Relaxed structures: Sr2PdGa3

Films of Sr2PdGa3 with (11-20) faces were cut to different thicknesses. Each has the bulk's composition, and bare surfaces. The in-plane lattice was held at the bulk's, and all atoms relaxed.

Sr2PdGa3 (P-6m2), relaxed in PBEsol (GPAW):
{"group": "P-6m2", "cell": {"a": 4.345, "c": 9.004}, "sites": [["Ga", "1b", 0, 0, 0.5], ["Ga", "1c", "1/3", "2/3", 0], ["Ga", "1d", "1/3", "2/3", 0.5], ["Pd", "1a", 0, 0, 0], ["Sr", "2i", "2/3", "1/3", 0.2413]]}

The (11-20) surface of Sr2PdGa3 (P-6m2), 4.3 Å film, relaxed in r2SCAN (VASP):
12
Lattice="9.3436 0 0 0 7.4955 0 0 0 15.1648" pbc="T T F"
Ga 0 6.536 6.164
Sr 2.226 3.653 6.535
Sr 7.118 3.653 6.535
Ga 4.672 1.13 6.566
Ga 4.672 6.161 6.607
Pd 0 1.353 7.038
Pd 0 5.101 8.127
Ga 4.672 2.413 8.558
Ga 4.672 4.878 8.599
Sr 2.226 7.401 8.63
Sr 7.118 7.401 8.63
Ga 0 2.789 9

The (11-20) surface of Sr2PdGa3 (P-6m2), 4.3 Å film, relaxed in PBEsol (GPAW):
12
Lattice="9.0037 0 0 0 7.525 0 0 0 15.1648" pbc="T T F"
Ga 0 6.555 6.182
Sr 2.125 3.67 6.52
Sr 6.879 3.67 6.52
Ga 4.502 6.179 6.535
Ga 4.502 1.141 6.566
Pd 0 1.361 7.007
Pd 0 5.123 8.158
Ga 4.502 2.417 8.63
Ga 4.502 4.903 8.599
Sr 2.125 7.432 8.645
Sr 6.879 7.432 8.645
Ga 0 2.792 8.983

The (11-20) surface of Sr2PdGa3 (P-6m2), 6.5 Å film, relaxed in r2SCAN (VASP):
18
Lattice="9.3436 0 0 0 7.4955 0 0 0 17.3295" pbc="T T F"
Ga 4.672 1.204 6.469
Sr 2.352 3.719 6.505
Sr 6.992 3.719 6.505
Ga 4.672 6.26 6.491
Pd 0 1.242 6.647
Ga 0 6.295 6.606
Sr 2.256 0.041 8.665
Sr 7.087 0.041 8.665
Ga 0 2.548 8.665
Ga 4.672 2.451 8.665
Pd 0 4.97 8.665
Ga 4.672 5.037 8.665
Pd 0 1.242 10.682
Ga 0 6.295 10.723
Sr 2.352 3.719 10.825
Sr 6.992 3.719 10.825
Ga 4.672 6.26 10.838
Ga 4.672 1.204 10.86

The (11-20) surface of Sr2PdGa3 (P-6m2), 6.5 Å film, relaxed in PBEsol (GPAW):
18
Lattice="9.0037 0 0 0 7.525 0 0 0 17.3295" pbc="T T F"
Ga 4.502 6.164 6.275
Sr 2.234 3.73 6.491
Sr 6.769 3.73 6.491
Ga 0 6.338 6.547
Ga 4.502 1.1 6.568
Pd 0 1.26 6.665
Sr 2.133 0.056 8.665
Sr 6.87 0.056 8.665
Ga 0 2.605 8.665
Ga 4.502 2.557 8.665
Pd 0 5.042 8.665
Ga 4.502 5.242 8.665
Pd 0 1.26 10.664
Ga 4.502 1.1 10.761
Sr 2.234 3.73 10.838
Sr 6.769 3.73 10.838
Ga 0 6.338 10.782
Ga 4.502 6.164 11.055

The (11-20) surface of Sr2PdGa3 (P-6m2), 8.7 Å film, relaxed in r2SCAN (VASP):
24
Lattice="9.3436 0 0 0 7.4955 0 0 0 19.4943" pbc="T T F"
Ga 4.672 6.185 6.413
Ga 4.672 1.132 6.546
Sr 2.287 3.677 6.499
Sr 7.057 3.677 6.499
Ga 0 6.359 6.514
Pd 0 1.287 6.737
Sr 2.251 0.04 8.649
Sr 7.093 0.04 8.649
Ga 4.672 2.5 8.638
Pd 0 5.008 8.558
Ga 4.672 5.03 8.634
Ga 0 2.542 8.797
Ga 0 6.29 10.697
Sr 2.251 3.788 10.845
Sr 7.093 3.788 10.845
Pd 0 1.26 10.936
Ga 4.672 1.282 10.86
Ga 4.672 6.248 10.856
Pd 0 5.034 12.757
Ga 4.672 4.88 12.948
Ga 0 2.611 12.981
Sr 2.287 7.425 12.996
Sr 7.057 7.425 12.996
Ga 4.672 2.437 13.082

The (11-20) surface of Sr2PdGa3 (P-6m2), 8.7 Å film, relaxed in PBEsol (GPAW):
24
Lattice="9.0037 0 0 0 7.525 0 0 0 19.4943" pbc="T T F"
Ga 4.502 6.222 6.389
Ga 4.502 1.169 6.455
Sr 2.191 3.681 6.496
Sr 6.812 3.681 6.496
Ga 0 6.402 6.501
Pd 0 1.302 6.736
Pd 0 5.013 8.541
Sr 2.177 0.04 8.647
Sr 6.827 0.04 8.647
Ga 4.502 2.492 8.634
Ga 4.502 5.042 8.617
Ga 0 2.54 8.812
Ga 0 6.302 10.682
Sr 2.177 3.803 10.847
Sr 6.827 3.803 10.847
Ga 4.502 1.28 10.877
Ga 4.502 6.254 10.86
Pd 0 1.25 10.953
Pd 0 5.065 12.758
Ga 0 2.639 12.993
Ga 4.502 4.932 13.039
Sr 2.191 7.443 12.998
Sr 6.812 7.443 12.998
Ga 4.502 2.459 13.105
